Relaxed surfaces of CsSc4Te2O2Sn (P4/mmm)

Miller indices refer to the conventional cell with roughly a = 4.4 Å, c = 13.0 Å. A slab's termination, or an adsorbate's site, needn't be the most stable one. Unless it was free, the lattice is the bulk crystal's, which may come from another functional.

A (001) slab with OH added as an adsorbate (2 Cs, 1 H, 5 O, 8 Sc, 2 Sn and 4 Te atoms), relaxed in RPBE with the first 17 atoms held:
22
Lattice="6.236 0 0 0 6.236 0 0 0 29.6892" pbc="T T F"
Cs 0 0 7.41
Te 3.118 0 9.459
Te 0 3.118 9.459
O 0 0 11.467
Sc 1.563 1.563 11.534
Sc 4.673 1.563 11.534
O 3.118 3.118 11.498
Sc 1.563 4.673 11.534
Sc 4.673 4.673 11.534
Sn 3.118 0 13.595
Sn 0 3.118 13.595
O 0 0 15.691
Sc 1.555 1.555 15.655
Sc 4.681 1.555 15.655
O 3.118 3.118 15.722
Sc 1.555 4.681 15.655
Sc 4.681 4.681 15.655
Te 3.103 0 17.633
Te 0.005 3.118 17.643
Cs 3.212 3.115 20.533
H 1.768 6.232 20.51
O 2.738 6.231 20.594

A (001) slab with OH added as an adsorbate (2 Cs, 1 H, 5 O, 8 Sc, 2 Sn and 4 Te atoms), relaxed in RPBE with the first 17 atoms held:
22
Lattice="6.236 0 0 0 6.236 0 0 0 29.6892" pbc="T T F"
Cs 0 0 7.41
Te 3.118 0 9.459
Te 0 3.118 9.459
O 0 0 11.467
Sc 1.563 1.563 11.534
Sc 4.673 1.563 11.534
O 3.118 3.118 11.498
Sc 1.563 4.673 11.534
Sc 4.673 4.673 11.534
Sn 3.118 0 13.595
Sn 0 3.118 13.595
O 0 0 15.691
Sc 1.555 1.555 15.655
Sc 4.681 1.555 15.655
O 3.118 3.118 15.722
Sc 1.555 4.681 15.655
Sc 4.681 4.681 15.655
O 0 2.999 16.464
H 0 3.227 17.498
Te 3.118 0.013 17.581
Te 0 4.435 19.357
Cs 3.119 2.665 20.48

A (001) slab with OH added as an adsorbate (2 Cs, 1 H, 5 O, 8 Sc, 2 Sn and 4 Te atoms), relaxed in RPBE with the first 17 atoms held:
22
Lattice="6.236 0 0 0 6.236 0 0 0 29.6892" pbc="T T F"
Cs 0 0 7.41
Te 3.118 0 9.459
Te 0 3.118 9.459
O 0 0 11.467
Sc 1.563 1.563 11.534
Sc 4.673 1.563 11.534
O 3.118 3.118 11.498
Sc 1.563 4.673 11.534
Sc 4.673 4.673 11.534
Sn 3.118 0 13.595
Sn 0 3.118 13.595
O 0 0 15.691
Sc 1.555 1.555 15.655
Sc 4.681 1.555 15.655
O 3.118 3.118 15.722
Sc 1.555 4.681 15.655
Sc 4.681 4.681 15.655
Te 3.117 0 17.622
Te 0.002 3.118 17.632
Cs 3.394 3.086 21.299
O 3.207 5.981 21.922
H 2.784 6.084 22.793

A (001) slab (2 Cs, 4 O, 8 Sc, 2 Sn and 4 Te atoms), relaxed in RPBE with the first 17 atoms held:
20
Lattice="6.236 0 0 0 6.236 0 0 0 29.6892" pbc="T T F"
Cs 0 0 7.41
Te 3.118 0 9.459
Te 0 3.118 9.459
O 0 0 11.467
Sc 1.563 1.563 11.534
Sc 4.673 1.563 11.534
O 3.118 3.118 11.498
Sc 1.563 4.673 11.534
Sc 4.673 4.673 11.534
Sn 3.118 0 13.595
Sn 0 3.118 13.595
O 0 0 15.691
Sc 1.555 1.555 15.655
Sc 4.681 1.555 15.655
O 3.118 3.118 15.722
Sc 1.555 4.681 15.655
Sc 4.681 4.681 15.655
Te 3.119 0 17.728
Te 6.234 3.118 17.728
Cs 3.126 3.118 19.781

A (001) slab with H2O added as an adsorbate (2 Cs, 2 H, 5 O, 8 Sc, 2 Sn and 4 Te atoms), relaxed in RPBE with the first 17 atoms held:
23
Lattice="6.236 0 0 0 6.236 0 0 0 29.6892" pbc="T T F"
Cs 0 0 7.41
Te 3.118 0 9.459
Te 0 3.118 9.459
O 0 0 11.467
Sc 1.563 1.563 11.534
Sc 4.673 1.563 11.534
O 3.118 3.118 11.498
Sc 1.563 4.673 11.534
Sc 4.673 4.673 11.534
Sn 3.118 0 13.595
Sn 0 3.118 13.595
O 0 0 15.691
Sc 1.555 1.555 15.655
Sc 4.681 1.555 15.655
O 3.118 3.118 15.722
Sc 1.555 4.681 15.655
Sc 4.681 4.681 15.655
Te 3.114 0.002 17.734
Te 0.001 3.112 17.733
H 5.973 4.888 19.923
H 4.928 5.975 19.937
Cs 3.087 3.094 19.964
O 5.428 5.402 20.555

A (001) slab with H2O added as an adsorbate (2 Cs, 2 H, 5 O, 8 Sc, 2 Sn and 4 Te atoms), relaxed in RPBE with the first 17 atoms held:
23
Lattice="6.236 0 0 0 6.236 0 0 0 29.6892" pbc="T T F"
Cs 0 0 7.41
Te 3.118 0 9.459
Te 0 3.118 9.459
O 0 0 11.467
Sc 1.563 1.563 11.534
Sc 4.673 1.563 11.534
O 3.118 3.118 11.498
Sc 1.563 4.673 11.534
Sc 4.673 4.673 11.534
Sn 3.118 0 13.595
Sn 0 3.118 13.595
O 0 0 15.691
Sc 1.555 1.555 15.655
Sc 4.681 1.555 15.655
O 3.118 3.118 15.722
Sc 1.555 4.681 15.655
Sc 4.681 4.681 15.655
Te 3.118 0.002 17.709
Te 0 3.115 17.769
H 6.234 0.708 19.725
H 6.235 5.435 19.694
Cs 3.118 3.131 19.93
O 6.232 6.177 20.331

A (001) slab with H2O added as an adsorbate (2 Cs, 2 H, 5 O, 8 Sc, 2 Sn and 4 Te atoms), relaxed in RPBE with the first 17 atoms held:
23
Lattice="6.236 0 0 0 6.236 0 0 0 29.6892" pbc="T T F"
Cs 0 0 7.41
Te 3.118 0 9.459
Te 0 3.118 9.459
O 0 0 11.467
Sc 1.563 1.563 11.534
Sc 4.673 1.563 11.534
O 3.118 3.118 11.498
Sc 1.563 4.673 11.534
Sc 4.673 4.673 11.534
Sn 3.118 0 13.595
Sn 0 3.118 13.595
O 0 0 15.691
Sc 1.555 1.555 15.655
Sc 4.681 1.555 15.655
O 3.118 3.118 15.722
Sc 1.555 4.681 15.655
Sc 4.681 4.681 15.655
Te 3.117 0.012 17.733
Te 0.002 3.101 17.731
H 0.004 4.511 19.923
Cs 3.121 3.192 19.961
H 0.009 5.861 20.633
O 0.009 4.908 20.827
